Relaxed structures: Fm-3m BaSe(100) on Ibam Ba2ZnAs2(010)

2 cells of BaSe(100) on 1 of Ba2ZnAs2(010), with [010] along [001]; the film is strained by +4.1% and −1.0% in the plane and −0.3% along its normal. The learned potential PET-MAD placed the film on the substrate, for up to three pairs of terminations. DFT then relaxed up to 6 Å on each side of the interface, with the rest of the substrate held and the rest of the film rigid, and the same atoms of each slab alone.

The interface (16 As, 28 Ba, 12 Se and 8 Zn atoms), relaxed in r2SCAN+rVV10:
64
Lattice="6.543 0 0 0 6.8807 0 0 0 57.6" pbc="T T F"
Ba 3.272 1.462 7.109
Ba 6.541 5.43 7.107
As 0 2.061 7.558
As 3.267 4.833 7.558
Zn 1.639 3.448 9.003
Zn 4.907 3.45 9.004
As 3.272 2.05 10.389
As 0 4.838 10.39
Ba 0 1.338 10.846
Ba 3.27 5.554 10.848
Ba 3.272 2.097 13.792
Ba 0 4.784 13.792
As 0 1.385 14.215
As 3.272 5.495 14.215
Zn 1.636 0 15.661
Zn 4.907 0 15.661
As 3.272 1.385 17.106
As 0 5.495 17.106
Ba 0 2.097 17.53
Ba 3.272 4.784 17.53
Ba 3.272 1.343 20.511
Ba 0 5.537 20.511
As 0 2.055 20.934
As 3.272 4.826 20.934
Zn 1.636 3.44 22.379
Zn 4.907 3.44 22.379
As 3.272 2.055 23.825
As 0 4.826 23.825
Ba 0 1.343 24.248
Ba 3.272 5.537 24.248
Ba 3.237 2.095 27.231
Ba 6.508 4.779 27.23
As 6.502 1.359 27.626
As 3.231 5.515 27.626
Zn 1.593 0 29.077
Zn 4.864 6.873 29.078
As 3.226 1.396 30.542
As 6.498 5.476 30.541
Ba 6.495 2.038 30.905
Ba 3.223 4.834 30.906
Ba 3.21 1.613 34.061
Se 6.481 1.811 34.135
Se 3.209 5.069 34.135
Ba 6.481 5.264 34.061
Se 3.204 1.69 37.37
Ba 6.476 1.744 37.388
Ba 3.204 5.138 37.388
Se 6.476 5.191 37.37
Ba 3.201 1.721 40.673
Se 6.473 1.721 40.673
Se 3.201 5.161 40.673
Ba 6.473 5.161 40.673
Se 3.201 1.721 43.969
Ba 6.473 1.721 43.969
Ba 3.201 5.161 43.969
Se 6.473 5.161 43.969
Ba 3.203 1.726 47.275
Se 6.475 1.72 47.269
Se 3.204 5.16 47.269
Ba 6.475 5.166 47.275
Se 3.204 1.72 50.511
Ba 6.474 1.722 50.485
Ba 3.203 5.162 50.485
Se 6.475 5.161 50.511

The strained slab of Fm-3m BaSe(100) alone (12 Ba and 12 Se atoms), relaxed in r2SCAN+rVV10:
24
Lattice="6.543 0 0 0 6.8807 0 0 0 30.24" pbc="T T F"
Se 6.466 1.723 6.93
Se 3.194 5.163 6.93
Ba 3.193 1.722 6.956
Ba 6.465 5.163 6.956
Se 3.193 1.723 10.172
Ba 6.464 1.723 10.166
Ba 3.192 5.163 10.166
Se 6.464 5.163 10.172
Ba 3.192 1.722 13.471
Se 6.464 1.722 13.471
Se 3.192 5.162 13.471
Ba 6.464 5.162 13.471
Se 3.192 1.722 16.767
Ba 6.464 1.722 16.767
Ba 3.192 5.162 16.767
Se 6.464 5.162 16.767
Ba 3.194 1.727 20.074
Se 6.466 1.721 20.067
Se 3.194 5.161 20.067
Ba 6.466 5.167 20.074
Se 3.195 1.721 23.31
Ba 6.465 1.723 23.284
Ba 3.194 5.163 23.284
Se 6.466 5.162 23.31
